Relaxed point defects in PF5 (P63/mmc)

Each is one defect in a periodic cell, named by the atoms that it adds and removes. Nearby atoms may have rearranged, and its site needn't be the most stable one. Unless it was free, the lattice is the bulk crystal's, which may come from another functional.

O in place of one F atom (F79OP16, charge -1), loosely relaxed in r2SCAN+rVV10:
96
Lattice="-5.3969 -9.3477 0 -10.7938 0 0 0 0 -11.8673" pbc="T T T"
F -10.712 -3.174 -11.792
F -8.093 -7.866 -11.664
F -5.373 -3.094 -11.671
F -4.545 -6.782 -11.298
F -9.337 -5.51 -10.574
P -10.691 -6.246 -10.468
F -12.002 -5.446 -10.488
F -8.005 -3.173 -10.54
P -8.023 -1.63 -10.471
F -9.367 -0.889 -10.49
F -10.732 -7.779 -10.396
F -2.677 -3.13 -10.357
P -2.663 -1.599 -10.376
F -1.306 -0.888 -10.412
F -6.707 -0.84 -10.434
F -3.977 -0.8 -10.393
F -4.259 -5.096 -9.96
F -5.753 -7.92 -9.901
P -5.042 -6.487 -9.825
F -6.414 -5.757 -9.823
F -13.473 -7.813 -9.385
F -10.809 -3.109 -9.029
F -8.282 -7.908 -8.913
F -10.619 -6.148 -8.892
F -5.381 -2.866 -8.925
F -8.05 -1.701 -8.891
F -2.657 -1.559 -8.783
O -4.521 -6.728 -8.388
F -13.118 -6.141 -7.861
F -14.71 -8.91 -7.8
P -13.89 -7.54 -7.822
F -6.755 -3.824 -7.47
F -8.167 -6.257 -7.436
F -9.504 -3.863 -7.408
F -12.181 -3.815 -7.43
P -10.834 -3.088 -7.434
F -10.853 -1.557 -7.434
F -6.916 -8.578 -7.286
F -12.566 -8.295 -7.32
P -8.232 -7.789 -7.333
F -4.124 -3.732 -7.304
P -5.468 -2.991 -7.347
F -9.582 -8.524 -7.238
F -5.518 -1.457 -7.229
F -14.354 -7.243 -6.311
F -10.784 -6.118 -6.168
F -8.178 -1.631 -6.161
F -2.793 -1.501 -6.014
F -5.892 -5.943 -5.84
F -10.833 -3.088 -5.828
F -8.215 -7.683 -5.732
F -5.561 -3.083 -5.748
F -10.859 -7.717 -4.628
P -10.853 -6.18 -4.591
F -12.199 -5.436 -4.601
P -8.163 -1.526 -4.585
F -6.829 -0.763 -4.63
F -9.475 -0.725 -4.605
F -5.579 -7.648 -4.45
F -9.524 -5.403 -4.503
F -4.256 -5.335 -4.459
F -8.185 -3.064 -4.477
F -1.397 -0.756 -4.46
F -2.73 -3.061 -4.445
P -2.727 -1.524 -4.423
F -4.058 -0.755 -4.355
P -5.566 -6.12 -4.303
F -6.867 -5.371 -3.943
F -13.614 -7.709 -3.31
F -10.832 -3.094 -3.111
F -8.028 -7.792 -2.978
F -10.893 -6.223 -2.988
F -5.341 -3.133 -2.986
F -8.145 -1.454 -2.983
F -2.662 -1.548 -2.827
F -5.269 -6.281 -2.73
F -12.044 -8.62 -2.062
P -13.353 -7.868 -1.739
F -14.688 -8.62 -1.597
F -13.36 -6.338 -1.583
F -9.442 -3.906 -1.589
F -12.104 -3.901 -1.486
P -10.771 -3.134 -1.516
F -10.763 -1.597 -1.479
F -9.384 -8.595 -1.436
F -6.707 -8.573 -1.376
P -8.051 -7.825 -1.38
F -8.033 -6.286 -1.354
F -6.688 -3.892 -1.404
F -4.042 -3.926 -1.37
P -5.354 -3.123 -1.388
F -5.332 -1.584 -1.417
F -13.06 -8.048 -0.195
F -10.73 -6.323 -0.206
F -7.993 -1.593 -0.211
F -2.688 -1.622 -0.115

O in place of one F atom (F79OP16, charge +1), loosely relaxed in r2SCAN+rVV10:
96
Lattice="-5.3969 -9.3477 0 -10.7938 0 0 0 0 -11.8673" pbc="T T T"
F -8.168 -7.886 -11.761
F -13.411 -7.795 -11.799
F -10.801 -3.117 -11.759
F -5.184 -3.038 -11.848
F -1.99 -1.185 -11.528
O -5.473 -7.798 -10.879
F -6.633 -5.337 -10.563
F -2.898 -3.132 -10.451
F -9.432 -0.916 -10.45
F -10.848 -7.801 -10.398
P -10.831 -6.261 -10.382
P -5.402 -6.24 -10.414
F -12.148 -5.454 -10.415
F -8.03 -3.158 -10.393
P -2.79 -1.657 -10.37
P -8.068 -1.622 -10.408
F -4.113 -0.996 -10.411
F -6.753 -0.816 -10.376
F -9.483 -5.521 -10.332
F -4.122 -5.485 -10.002
F -5.938 -8.7 -9.849
F -2.13 -1.313 -9.087
F -13.652 -7.858 -9.029
F -10.847 -3.144 -9.003
F -5.243 -3.023 -8.985
F -8.388 -8.02 -8.896
F -5.727 -6.551 -8.905
F -10.892 -6.276 -8.789
F -8.101 -1.603 -8.813
F -6.699 -3.931 -7.569
F -12.262 -8.603 -7.469
F -13.591 -6.293 -7.454
F -8.202 -6.301 -7.503
F -9.458 -3.932 -7.463
F -14.932 -8.589 -7.375
P -13.593 -7.833 -7.429
F -12.139 -3.898 -7.378
P -10.782 -3.164 -7.394
P -5.411 -3.123 -7.379
F -10.787 -1.625 -7.387
F -6.948 -8.633 -7.316
P -8.255 -7.82 -7.307
F -4.055 -3.851 -7.317
F -5.426 -1.585 -7.321
F -9.588 -8.572 -7.131
F -5.445 -6.243 -6.059
F -8.125 -1.589 -6.057
F -10.853 -6.22 -6.042
F -2.737 -1.574 -6.04
F -13.533 -7.81 -5.839
F -10.744 -3.186 -5.808
F -5.552 -3.203 -5.807
F -8.147 -7.644 -5.734
F -5.424 -7.783 -4.457
P -5.429 -6.246 -4.459
F -9.496 -5.459 -4.466
F -4.1 -5.471 -4.472
F -8.126 -3.119 -4.453
P -8.117 -1.581 -4.458
F -6.782 -0.817 -4.47
F -1.382 -0.782 -4.469
F -10.832 -7.763 -4.446
P -10.828 -6.225 -4.444
F -12.157 -5.453 -4.42
F -6.761 -5.48 -4.443
F -2.706 -3.091 -4.417
P -2.705 -1.556 -4.435
F -9.446 -0.809 -4.45
F -4.04 -0.799 -4.419
F -5.534 -3.196 -3.155
F -13.498 -7.811 -3.121
F -8.124 -7.684 -3.082
F -10.717 -3.153 -3.086
F -5.41 -6.243 -2.86
F -8.104 -1.577 -2.861
F -10.801 -6.229 -2.845
F -2.676 -1.539 -2.83
F -4.016 -3.85 -1.669
F -12.137 -8.6 -1.554
P -5.371 -3.124 -1.582
F -5.379 -1.586 -1.633
F -9.44 -8.591 -1.546
F -14.8 -8.547 -1.489
F -6.796 -8.545 -1.521
P -13.453 -7.803 -1.529
P -8.131 -7.778 -1.5
F -13.417 -6.265 -1.534
F -12.111 -3.853 -1.513
P -10.747 -3.132 -1.501
F -10.741 -1.592 -1.507
F -8.108 -6.249 -1.386
F -9.429 -3.911 -1.441
F -6.668 -3.913 -1.382
F -10.791 -6.243 -0.107
F -5.024 -6.056 -0.09
F -8.019 -1.626 -0.134

O in place of one F atom (F79OP16, atomic moments summing to 0.9 μB), loosely relaxed in r2SCAN+rVV10:
96
Lattice="-5.3969 -9.3477 0 -10.7938 0 0 0 0 -11.8673" pbc="T T T"
F -8.273 -7.856 -11.803
F -10.859 -3.156 -11.76
F -5.559 -3.045 -11.832
F -13.433 -7.833 -11.749
F -1.364 -0.834 -10.523
F -10.793 -7.774 -10.387
F -6.051 -7.702 -10.361
P -10.83 -6.239 -10.381
P -5.423 -6.246 -10.416
F -12.189 -5.514 -10.366
F -6.75 -5.484 -10.397
F -9.516 -5.437 -10.397
F -4.485 -4.958 -10.373
F -8.152 -3.064 -10.381
P -2.706 -1.57 -10.404
P -8.107 -1.525 -10.391
F -6.758 -0.795 -10.442
F -4.028 -0.785 -10.368
F -9.413 -0.709 -10.354
F -2.705 -3.104 -10.323
F -8.304 -7.797 -8.954
O -4.798 -6.578 -9.017
F -10.764 -3.057 -9.024
F -5.422 -2.888 -8.985
F -13.205 -7.949 -8.919
F -10.81 -6.233 -8.786
F -8.058 -1.521 -8.796
F -2.619 -1.485 -8.811
F -6.765 -8.498 -7.51
F -12.117 -3.854 -7.457
F -6.702 -3.883 -7.472
F -4.065 -3.855 -7.511
F -14.709 -8.603 -7.424
P -8.115 -7.772 -7.377
F -13.349 -6.301 -7.438
F -8.109 -6.231 -7.401
F -9.452 -3.858 -7.424
P -10.784 -3.087 -7.429
P -5.39 -3.079 -7.406
F -10.776 -1.55 -7.401
P -13.377 -7.837 -7.342
F -9.417 -8.575 -7.218
F -5.38 -1.55 -7.236
F -12.065 -8.613 -7.144
F -2.671 -1.564 -6.053
F -10.753 -6.198 -6.036
F -5.34 -6.228 -6.041
F -8.09 -1.593 -6.043
F -13.543 -7.729 -5.756
F -7.95 -7.746 -5.79
F -5.376 -3.246 -5.82
F -10.804 -3.117 -5.832
F -5.361 -7.778 -4.455
F -6.697 -5.474 -4.452
F -12.106 -5.432 -4.457
P -2.679 -1.549 -4.457
F -9.425 -0.81 -4.459
F -6.763 -0.799 -4.451
F -4.008 -0.773 -4.472
F -1.346 -0.784 -4.454
F -10.789 -7.744 -4.449
P -10.778 -6.206 -4.44
P -5.365 -6.241 -4.444
F -9.438 -5.451 -4.417
F -4.039 -5.464 -4.415
F -8.083 -3.112 -4.431
F -2.689 -3.087 -4.447
P -8.092 -1.574 -4.447
F -13.511 -7.798 -3.073
F -8.045 -7.756 -3.111
F -10.797 -3.105 -3.083
F -5.341 -3.112 -3.141
F -8.092 -1.556 -2.851
F -2.686 -1.533 -2.861
F -5.388 -6.256 -2.843
F -10.8 -6.213 -2.844
F -9.479 -8.564 -1.645
F -6.768 -3.868 -1.632
F -5.417 -1.55 -1.584
F -14.794 -8.602 -1.457
F -12.132 -8.568 -1.512
P -13.471 -7.816 -1.479
P -8.146 -7.807 -1.521
F -13.48 -6.278 -1.464
F -8.092 -6.268 -1.471
F -12.166 -3.888 -1.522
F -9.5 -3.906 -1.476
P -10.828 -3.13 -1.486
P -5.442 -3.088 -1.549
F -10.821 -1.592 -1.466
F -6.817 -8.578 -1.449
F -4.13 -3.884 -1.445
F -10.845 -6.228 -0.111
F -2.805 -1.652 -0.129
F -8.167 -1.541 -0.119
F -5.052 -6.464 -0.04

O in place of one F atom (F79OP16, charge +2, atomic moments summing to 0.9 μB), loosely relaxed in r2SCAN+rVV10:
96
Lattice="-5.3969 -9.3477 0 -10.7938 0 0 0 0 -11.8673" pbc="T T T"
F -5.309 -3.149 -11.854
F -13.604 -7.874 -11.766
F -10.806 -3.187 -11.788
F -7.938 -7.856 -11.699
F -1.627 -1.032 -10.924
O -5.424 -7.919 -10.633
F -2.8 -3.104 -10.628
F -4.013 -0.975 -10.646
F -9.438 -0.925 -10.594
P -5.386 -6.174 -10.455
F -6.678 -5.382 -10.526
P -8.064 -1.621 -10.47
F -10.808 -7.805 -10.381
P -10.81 -6.263 -10.387
F -12.143 -5.484 -10.401
F -9.466 -5.515 -10.377
F -4.083 -5.389 -10.411
F -8.007 -3.152 -10.395
F -6.747 -0.819 -10.409
P -2.775 -1.677 -10.234
F -5.622 -8.609 -9.443
F -10.97 -3.007 -9.064
F -13.705 -7.782 -9.031
F -4.946 -2.934 -9.006
F -8.136 -8.029 -8.913
F -5.439 -6.335 -8.906
F -8.172 -1.535 -8.883
F -10.836 -6.256 -8.794
F -2.589 -1.545 -8.766
F -6.601 -3.842 -7.827
F -12.223 -8.577 -7.581
F -9.497 -3.847 -7.623
F -8.11 -6.278 -7.54
P -10.826 -3.105 -7.456
P -13.534 -7.794 -7.434
F -13.52 -6.258 -7.43
F -12.155 -3.883 -7.418
P -5.334 -3.084 -7.421
F -10.853 -1.564 -7.39
F -14.879 -8.54 -7.313
F -9.548 -8.512 -7.28
P -8.193 -7.789 -7.307
F -5.353 -1.551 -7.33
F -6.894 -8.61 -7.179
F -4.03 -3.872 -7.227
F -5.48 -6.228 -6.078
F -8.108 -1.588 -6.129
F -10.82 -6.193 -6.041
F -2.78 -1.572 -5.991
F -10.72 -3.184 -5.878
F -5.677 -3.213 -5.889
F -13.388 -7.818 -5.85
F -8.242 -7.587 -5.741
F -10.853 -7.761 -4.462
F -5.444 -7.78 -4.489
P -5.463 -6.243 -4.476
F -12.203 -5.486 -4.452
F -6.805 -5.496 -4.451
F -4.136 -5.469 -4.48
F -8.186 -3.112 -4.518
P -8.131 -1.577 -4.528
F -9.445 -0.788 -4.537
F -6.792 -0.817 -4.529
P -10.86 -6.227 -4.441
F -9.535 -5.445 -4.408
F -2.755 -3.1 -4.382
P -2.742 -1.566 -4.384
F -4.069 -0.793 -4.36
F -1.412 -0.801 -4.42
F -5.542 -3.139 -3.177
F -13.427 -7.828 -3.098
F -10.829 -3.176 -3.116
F -8.255 -7.798 -3.024
F -5.449 -6.252 -2.875
F -8.111 -1.574 -2.928
F -10.872 -6.239 -2.84
F -2.707 -1.557 -2.781
F -4.098 -3.916 -1.676
F -14.83 -8.629 -1.577
F -6.767 -8.582 -1.564
P -5.431 -3.149 -1.597
F -5.394 -1.611 -1.575
P -13.512 -7.84 -1.514
P -8.096 -7.816 -1.453
F -13.558 -6.307 -1.474
F -9.488 -3.963 -1.526
F -12.173 -3.899 -1.506
F -6.747 -3.928 -1.482
P -10.808 -3.182 -1.527
F -10.795 -1.641 -1.511
F -12.159 -8.562 -1.425
F -8.091 -6.287 -1.394
F -9.403 -8.613 -1.294
F -5.309 -6.359 -0.155
F -7.969 -1.664 -0.19
F -10.799 -6.267 -0.112

One interstitial H atom (F80HP16, charge +1), loosely relaxed in r2SCAN+rVV10:
97
Lattice="-5.3969 -9.3477 0 -10.7938 0 0 0 0 -11.8673" pbc="T T T"
F -8.186 -7.644 -11.81
F -5.536 -3.035 -11.82
F -13.622 -7.691 -11.691
F -10.859 -3.046 -11.746
F -5.508 -7.678 -10.879
P -5.53 -6.172 -10.673
F -4.218 -5.41 -10.742
F -10.864 -7.74 -10.456
P -10.86 -6.203 -10.373
F -8.138 -3.07 -10.374
F -2.756 -3.071 -10.422
P -8.151 -1.533 -10.387
P -2.745 -1.53 -10.394
F -4.078 -0.763 -10.361
F -1.416 -0.75 -10.388
F -9.476 -0.74 -10.376
F -6.83 -0.744 -10.39
F -12.216 -5.466 -10.337
F -9.53 -5.437 -10.304
F -6.723 -5.53 -10.008
F -8.107 -7.845 -9.035
H -14.791 -7.172 -8.981
F -5.015 -6.573 -9.009
F -5.384 -3.179 -9.035
F -10.837 -3.125 -9.002
F -13.819 -7.72 -8.879
F -10.884 -6.293 -8.774
F -2.723 -1.567 -8.798
F -8.15 -1.525 -8.786
F -12.19 -8.616 -7.615
F -8.088 -6.272 -7.468
F -4.06 -3.98 -7.454
F -9.417 -8.583 -7.407
F -6.728 -8.54 -7.449
P -8.088 -7.81 -7.436
F -12.122 -3.912 -7.38
F -9.461 -3.878 -7.433
F -6.708 -3.922 -7.416
P -5.369 -3.163 -7.434
P -10.799 -3.12 -7.407
F -10.795 -1.579 -7.415
F -5.356 -1.626 -7.448
P -13.399 -7.881 -7.102
F -13.408 -6.366 -7.129
F -14.731 -8.6 -7.023
F -5.299 -6.291 -6.079
F -2.651 -1.588 -6.057
F -10.757 -6.298 -6.02
F -8 -1.517 -6.019
F -8.061 -7.789 -5.847
F -5.342 -3.151 -5.846
F -10.774 -3.109 -5.814
F -13.078 -8.004 -5.604
F -6.697 -5.451 -4.576
P -5.383 -6.232 -4.472
F -12.106 -5.513 -4.455
F -9.44 -5.421 -4.469
F -8.095 -3.106 -4.47
P -2.659 -1.571 -4.457
F -3.99 -0.799 -4.475
F -1.328 -0.798 -4.464
F -10.69 -7.765 -4.359
F -5.385 -7.769 -4.424
P -10.743 -6.229 -4.416
F -4.028 -5.505 -4.447
F -2.664 -3.109 -4.442
P -8.049 -1.575 -4.414
F -6.689 -0.857 -4.359
F -9.353 -0.754 -4.447
F -8.145 -7.819 -3.135
F -10.823 -3.078 -3.073
F -5.341 -3.074 -3.143
F -13.402 -7.829 -3.014
F -5.456 -6.175 -2.882
F -2.666 -1.553 -2.863
F -10.752 -6.165 -2.826
F -8.104 -1.604 -2.825
F -8.219 -6.198 -1.633
F -6.806 -3.751 -1.632
P -5.442 -3.045 -1.553
F -5.379 -1.512 -1.56
F -14.852 -8.506 -1.478
F -9.483 -8.533 -1.509
F -6.817 -8.457 -1.479
P -8.175 -7.733 -1.546
F -13.525 -6.224 -1.479
F -4.148 -3.877 -1.457
F -12.171 -3.835 -1.486
F -9.506 -3.825 -1.455
P -10.841 -3.062 -1.478
F -10.84 -1.522 -1.491
P -13.508 -7.761 -1.429
F -12.188 -8.527 -1.294
F -5.939 -5.851 -0.256
F -10.849 -6.104 -0.092
F -8.165 -1.533 -0.109
F -2.756 -1.499 -0.119

One interstitial H atom (F80HP16, charge -1), loosely relaxed in r2SCAN+rVV10:
97
Lattice="-5.3969 -9.3477 0 -10.7938 0 0 0 0 -11.8673" pbc="T T T"
F -8.108 -7.728 -11.763
F -8.211 -1.03 -11.823
F -5.22 -3.25 -11.731
F -10.9 -3.047 -11.725
F -9.342 -5.423 -10.577
P -10.699 -6.141 -10.477
F -10.775 -7.676 -10.44
F -5.309 -7.707 -10.397
P -5.355 -6.168 -10.393
F -4.044 -5.378 -10.424
F -11.987 -5.31 -10.446
F -2.675 -3.011 -10.377
F -8.244 -2.861 -10.438
P -2.7 -1.474 -10.378
F -4.022 -0.701 -10.369
F -1.403 -0.657 -10.401
F -6.698 -5.423 -10.349
F -6.512 -1.362 -10.331
P -8.108 -1.274 -10.216
F -9.701 -1.112 -10.094
F -13.361 -9.018 -9.977
F -8.027 -7.749 -9.031
F -10.936 -3.197 -8.97
F -10.602 -6.109 -8.889
F -5.177 -3.237 -8.937
F -5.321 -6.185 -8.79
F -2.677 -1.48 -8.779
F -13.256 -6.772 -8.675
F -8.015 -1.502 -8.6
H -14.705 -8.24 -8.168
F -9.411 -8.555 -7.495
F -12.215 -8.378 -7.468
P -13.625 -7.753 -7.464
F -6.74 -3.91 -7.509
F -6.739 -8.516 -7.4
P -8.089 -7.774 -7.441
F -8.108 -6.24 -7.401
F -9.541 -3.923 -7.406
P -10.875 -3.163 -7.394
P -5.404 -3.165 -7.374
F -10.876 -1.625 -7.397
F -5.351 -1.63 -7.406
F -12.213 -3.935 -7.329
F -4.098 -3.961 -7.154
F -13.7 -6.515 -6.518
F -14.053 -8.686 -6.213
F -10.857 -6.19 -6.104
F -5.58 -6.213 -6.018
F -2.763 -1.538 -6.035
F -8.241 -1.963 -5.863
F -8.143 -7.812 -5.84
F -10.851 -3.147 -5.788
F -5.603 -3.116 -5.781
F -10.888 -7.752 -4.535
P -10.831 -6.212 -4.514
F -9.484 -5.47 -4.535
F -12.146 -5.421 -4.458
F -6.865 -0.861 -4.518
F -1.427 -0.76 -4.45
F -4.092 -0.742 -4.451
F -5.432 -7.759 -4.44
P -5.521 -6.223 -4.427
F -6.882 -5.511 -4.38
F -4.237 -5.381 -4.447
F -2.783 -3.056 -4.424
P -2.765 -1.519 -4.442
P -8.156 -1.678 -4.309
F -9.522 -0.973 -4.332
F -8.11 -3.197 -4.041
F -13.53 -7.936 -3.242
F -8.147 -7.795 -3.088
F -10.793 -3.087 -3.038
F -5.533 -2.942 -3.017
F -10.781 -6.242 -2.921
F -5.481 -6.24 -2.831
F -2.76 -1.495 -2.847
F -8.05 -1.421 -2.736
F -13.506 -6.139 -1.971
P -13.511 -7.653 -1.659
F -4.075 -3.854 -1.652
F -9.457 -8.529 -1.458
F -6.796 -8.527 -1.495
F -14.85 -8.392 -1.523
F -12.18 -8.41 -1.544
P -8.127 -7.76 -1.487
F -8.122 -6.223 -1.527
F -12.162 -3.839 -1.492
F -10.841 -1.52 -1.475
F -9.491 -3.807 -1.399
F -6.734 -3.834 -1.384
P -10.832 -3.056 -1.434
P -5.394 -3.082 -1.424
F -5.381 -1.553 -1.292
F -10.767 -6.181 -0.212
F -13.495 -7.327 -0.115
F -5.415 -6.167 -0.122
F -2.718 -1.497 -0.113

One interstitial H atom (F80HP16, atomic moments summing to 0.7 μB), loosely relaxed in r2SCAN+rVV10:
97
Lattice="-5.3969 -9.3477 0 -10.7938 0 0 0 0 -11.8673" pbc="T T T"
F -8.235 -7.701 -11.803
F -5.534 -3.026 -11.812
F -13.608 -7.684 -11.733
F -10.883 -3.043 -11.745
F -5.564 -7.671 -10.809
F -4.245 -5.375 -10.773
P -5.564 -6.145 -10.638
F -9.504 -5.416 -10.505
F -8.125 -3.07 -10.506
F -10.853 -7.725 -10.38
P -10.832 -6.187 -10.376
F -2.761 -3.066 -10.409
P -8.153 -1.536 -10.366
P -2.757 -1.527 -10.39
F -4.09 -0.762 -10.375
F -1.428 -0.75 -10.385
F -12.163 -5.421 -10.264
F -9.501 -0.798 -10.287
F -6.841 -0.734 -10.329
F -6.832 -5.42 -10.201
F -13.817 -7.703 -9.266
H -14.645 -7.234 -9.125
F -5.191 -6.387 -9.053
F -8.091 -7.798 -9.038
F -5.394 -3.155 -9.041
F -10.802 -3.127 -9.023
F -10.674 -6.181 -8.796
F -8.123 -1.68 -8.785
F -2.746 -1.549 -8.796
F -6.711 -8.548 -7.474
F -4.041 -3.964 -7.482
F -9.389 -8.564 -7.41
F -12.289 -8.529 -7.382
P -8.057 -7.799 -7.438
F -8.034 -6.262 -7.432
F -12.131 -3.87 -7.41
F -9.456 -3.876 -7.44
F -6.684 -3.948 -7.417
P -5.359 -3.168 -7.441
P -10.794 -3.117 -7.425
F -10.834 -1.584 -7.426
F -5.355 -1.632 -7.428
F -12.902 -6.299 -7.154
F -14.535 -9.041 -7.049
P -13.57 -7.753 -6.971
F -5.297 -6.289 -6.082
F -2.677 -1.571 -6.059
F -10.511 -6.188 -5.972
F -7.963 -1.81 -5.957
F -8.02 -7.811 -5.844
F -5.317 -3.178 -5.848
F -10.767 -3.119 -5.828
F -13.431 -7.781 -5.415
F -6.701 -5.477 -4.572
P -5.374 -6.246 -4.483
F -12.014 -5.43 -4.516
F -2.677 -3.102 -4.452
P -2.678 -1.565 -4.464
F -9.386 -0.897 -4.509
F -4.01 -0.797 -4.465
F -1.347 -0.794 -4.465
F -10.732 -7.755 -4.424
F -5.379 -7.783 -4.443
P -10.699 -6.215 -4.396
F -4.041 -5.479 -4.445
P -8.045 -1.636 -4.383
F -6.733 -0.831 -4.402
F -9.373 -5.452 -4.233
F -8.039 -3.167 -4.221
F -8.154 -7.821 -3.126
F -10.831 -3.081 -3.068
F -5.363 -3.073 -3.133
F -13.458 -7.825 -3.031
F -5.448 -6.202 -2.891
F -2.68 -1.556 -2.866
F -10.864 -6.25 -2.806
F -8.109 -1.479 -2.792
F -8.262 -6.225 -1.596
F -6.815 -3.753 -1.609
F -5.397 -1.511 -1.558
F -9.508 -8.566 -1.532
F -14.885 -8.493 -1.48
F -6.843 -8.482 -1.467
P -13.532 -7.754 -1.452
P -8.201 -7.76 -1.533
F -13.546 -6.214 -1.516
F -4.149 -3.862 -1.455
F -12.186 -3.837 -1.485
P -10.857 -3.06 -1.473
P -5.451 -3.045 -1.54
F -10.859 -1.522 -1.49
F -9.521 -3.822 -1.446
F -12.208 -8.53 -1.35
F -5.889 -5.936 -0.296
F -10.967 -6.186 -0.101
F -2.761 -1.508 -0.12
F -8.18 -1.406 -0.091

Si in place of one P atom (F80P15Si, charge +1, atomic moments summing to 1.9 μB), loosely relaxed in r2SCAN+rVV10:
96
Lattice="-5.3969 -9.3477 0 -10.7938 0 0 0 0 -11.8673" pbc="T T T"
F -13.494 -7.8 -11.772
F -8.107 -7.789 -11.766
F -10.807 -3.117 -11.754
F -5.411 -3.12 -11.767
F -10.799 -7.771 -10.384
F -5.286 -7.846 -10.385
Si -5.333 -6.266 -10.381
P -10.785 -6.235 -10.385
F -12.107 -5.462 -10.385
F -9.454 -5.464 -10.387
F -3.945 -5.512 -10.387
F -6.763 -5.441 -10.379
F -8.098 -3.102 -10.382
F -2.706 -3.091 -10.383
P -8.089 -1.565 -10.382
P -2.694 -1.556 -10.384
F -9.425 -0.817 -10.383
F -6.76 -0.788 -10.382
F -4.029 -0.797 -10.385
F -1.367 -0.781 -10.386
F -13.493 -7.801 -8.997
F -8.105 -7.79 -9.005
F -10.805 -3.118 -9.016
F -5.409 -3.124 -9.002
F -10.772 -6.236 -8.786
F -8.075 -1.564 -8.783
F -2.683 -1.551 -8.784
F -5.551 -6.142 -8.72
F -14.824 -8.557 -7.399
F -12.154 -8.557 -7.398
F -9.429 -8.567 -7.41
F -6.766 -8.552 -7.404
P -13.487 -7.795 -7.4
P -8.101 -7.793 -7.405
F -13.488 -6.257 -7.405
F -8.099 -6.255 -7.402
F -12.125 -3.889 -7.417
F -9.462 -3.878 -7.417
F -6.733 -3.876 -7.396
F -4.067 -3.877 -7.401
P -10.795 -3.116 -7.418
P -5.398 -3.111 -7.403
F -10.783 -1.579 -7.419
F -5.385 -1.575 -7.413
F -10.784 -6.229 -6.048
F -5.385 -6.23 -6.046
F -8.085 -1.554 -6.05
F -2.686 -1.556 -6.049
F -13.495 -7.793 -5.803
F -8.112 -7.795 -5.808
F -10.805 -3.115 -5.819
F -5.404 -3.104 -5.806
F -6.729 -5.466 -4.451
F -8.107 -3.092 -4.45
P -8.096 -1.556 -4.451
F -9.429 -0.795 -4.451
F -6.765 -0.784 -4.451
F -4.03 -0.796 -4.45
F -10.805 -7.766 -4.449
F -5.405 -7.767 -4.448
P -10.795 -6.229 -4.449
P -5.396 -6.23 -4.448
F -12.128 -5.466 -4.449
F -9.465 -5.456 -4.449
F -4.067 -5.457 -4.445
F -2.707 -3.093 -4.449
P -2.696 -1.557 -4.449
F -1.366 -0.785 -4.449
F -13.495 -7.793 -3.099
F -8.113 -7.796 -3.095
F -10.806 -3.118 -3.084
F -5.405 -3.104 -3.097
F -5.391 -6.23 -2.85
F -8.085 -1.553 -2.852
F -2.687 -1.554 -2.85
F -10.785 -6.228 -2.85
F -14.824 -8.557 -1.502
F -12.154 -8.557 -1.504
F -9.43 -8.567 -1.493
F -6.767 -8.552 -1.497
P -13.487 -7.795 -1.502
P -8.102 -7.792 -1.498
F -13.491 -6.257 -1.497
F -8.099 -6.255 -1.502
F -12.126 -3.889 -1.485
F -9.463 -3.877 -1.484
F -6.734 -3.874 -1.506
F -4.068 -3.876 -1.5
P -10.796 -3.116 -1.485
P -5.398 -3.109 -1.499
F -10.784 -1.579 -1.485
F -5.386 -1.573 -1.491
F -5.565 -6.136 -0.174
F -10.774 -6.239 -0.117
F -8.074 -1.565 -0.114
F -2.684 -1.555 -0.117

Si in place of one P atom (F80P15Si, atomic moments summing to 0.9 μB), loosely relaxed in r2SCAN+rVV10:
96
Lattice="-5.3969 -9.3477 0 -10.7938 0 0 0 0 -11.8673" pbc="T T T"
F -13.483 -7.798 -11.758
F -8.105 -7.798 -11.756
F -10.794 -3.114 -11.755
F -5.399 -3.097 -11.76
F -10.795 -7.772 -10.385
F -5.351 -7.823 -10.386
P -10.793 -6.233 -10.386
Si -5.395 -6.18 -10.391
F -12.124 -5.464 -10.386
F -9.463 -5.464 -10.387
F -4.049 -5.36 -10.402
F -6.739 -5.337 -10.382
F -8.113 -3.087 -10.387
F -2.678 -3.084 -10.387
P -8.096 -1.553 -10.387
P -2.693 -1.549 -10.386
F -9.427 -0.783 -10.387
F -6.76 -0.79 -10.387
F -4.031 -0.79 -10.386
F -1.366 -0.772 -10.386
F -13.484 -7.797 -9.005
F -8.102 -7.797 -9.006
F -10.795 -3.114 -9.011
F -5.398 -3.101 -9.003
F -10.792 -6.233 -8.788
F -8.094 -1.549 -8.79
F -2.693 -1.546 -8.789
F -5.426 -6.412 -8.728
F -14.817 -8.568 -7.413
F -12.155 -8.56 -7.402
F -9.432 -8.562 -7.403
F -6.772 -8.571 -7.413
P -13.487 -7.794 -7.409
P -8.1 -7.794 -7.41
F -13.491 -6.256 -7.414
F -8.097 -6.256 -7.415
F -12.126 -3.885 -7.415
F -9.461 -3.884 -7.416
F -6.724 -3.894 -7.416
F -4.07 -3.894 -7.416
P -10.794 -3.117 -7.416
P -5.397 -3.115 -7.41
F -10.793 -1.579 -7.412
F -5.395 -1.577 -7.395
F -10.793 -6.232 -6.048
F -5.397 -6.235 -6.049
F -8.094 -1.561 -6.049
F -2.698 -1.561 -6.049
F -13.497 -7.789 -5.813
F -8.092 -7.789 -5.813
F -10.794 -3.118 -5.819
F -5.397 -3.127 -5.813
F -10.794 -7.769 -4.452
F -5.397 -7.773 -4.453
P -10.793 -6.231 -4.452
P -5.397 -6.235 -4.453
F -12.126 -5.464 -4.452
F -9.461 -5.463 -4.452
F -6.728 -5.465 -4.453
F -4.066 -5.465 -4.452
F -8.095 -3.098 -4.452
F -2.699 -3.099 -4.452
P -8.094 -1.56 -4.452
P -2.698 -1.561 -4.452
F -9.426 -0.792 -4.452
F -6.762 -0.791 -4.453
F -4.03 -0.792 -4.452
F -1.366 -0.791 -4.452
F -13.497 -7.79 -3.083
F -8.093 -7.79 -3.082
F -10.794 -3.12 -3.08
F -5.397 -3.128 -3.082
F -10.793 -6.231 -2.856
F -5.396 -6.236 -2.857
F -8.093 -1.561 -2.856
F -2.698 -1.562 -2.856
F -14.817 -8.569 -1.482
F -12.154 -8.56 -1.494
F -9.435 -8.562 -1.493
F -6.775 -8.573 -1.482
P -13.487 -7.794 -1.486
P -8.103 -7.795 -1.485
F -13.493 -6.256 -1.482
F -8.1 -6.257 -1.481
F -12.126 -3.886 -1.482
F -9.461 -3.885 -1.483
F -6.723 -3.895 -1.48
F -4.071 -3.895 -1.479
P -10.794 -3.117 -1.483
P -5.397 -3.115 -1.486
F -10.792 -1.579 -1.486
F -5.396 -1.577 -1.503
F -5.453 -6.421 -0.184
F -10.794 -6.236 -0.116
F -8.093 -1.549 -0.117
F -2.694 -1.546 -0.116
